Relaxed crystal structures

Mn12Fe17 (I-43m), relaxed in r2SCAN:
{"group": "I-43m", "cell": {"a": 8.954}, "sites": [["Mn", "24g", 0.0904, 0.0904, 0.2796], ["Fe", "2a", 0, 0, 0], ["Fe", "8c", 0.3154, 0.3154, 0.3154], ["Fe", "24g", 0.1392, 0.1392, 0.5396]]}

Tc12Fe17 (I-43m), relaxed in r2SCAN:
{"group": "I-43m", "cell": {"a": 9.205}, "sites": [["Tc", "24g", 0.0924, 0.0924, 0.2858], ["Fe", "2a", 0, 0, 0], ["Fe", "8c", 0.3176, 0.3176, 0.3176], ["Fe", "24g", 0.1401, 0.1401, 0.5379]]}

Mn12Ru17 (I-43m), relaxed in r2SCAN:
{"group": "I-43m", "cell": {"a": 9.179}, "sites": [["Mn", "24g", 0.0892, 0.0892, 0.2813], ["Ru", "2a", 0, 0, 0], ["Ru", "8c", 0.3218, 0.3218, 0.3218], ["Ru", "24g", 0.143, 0.143, 0.5402]]}

Mn12Os17 (I-43m), relaxed in r2SCAN:
{"group": "I-43m", "cell": {"a": 9.189}, "sites": [["Mn", "24g", 0.0883, 0.0883, 0.279], ["Os", "2a", 0, 0, 0], ["Os", "8c", 0.3219, 0.3219, 0.3219], ["Os", "24g", 0.1433, 0.1433, 0.54]]}

Re12Fe17 (I-43m), relaxed in r2SCAN:
{"group": "I-43m", "cell": {"a": 9.254}, "sites": [["Re", "24g", 0.0938, 0.0938, 0.2884], ["Fe", "2a", 0, 0, 0], ["Fe", "8c", 0.3194, 0.3194, 0.3194], ["Fe", "24g", 0.1399, 0.1399, 0.5406]]}

Re12Os17 (I-43m), relaxed in r2SCAN:
{"group": "I-43m", "cell": {"a": 9.487}, "sites": [["Re", "24g", 0.0901, 0.0901, 0.286], ["Os", "2a", 0, 0, 0], ["Os", "8c", 0.3359, 0.3359, 0.3359], ["Os", "24g", 0.142, 0.142, 0.5429]]}

Mo12Co17 (R3m), relaxed in r2SCAN:
{"group": "R3m", "cell": {"a": 13.084, "c": 7.922}, "sites": [["Mo", "9b", 0.0653, 0.9347, 0], ["Mo", "9b", 0.1253, 0.8747, 0.7395], ["Mo", "18c", 0.1418, 0.4725, 0.1375], ["Co", "3a", 0, 0, 0.3351], ["Co", "3a", 0, 0, 0.6697], ["Co", "9b", 0.1376, 0.8624, 0.2161], ["Co", "9b", 0.2153, 0.7847, 0.4607], ["Co", "9b", 0.2245, 0.7755, 0.8411], ["Co", "18c", 0.0104, 0.3041, 0.9703]]}
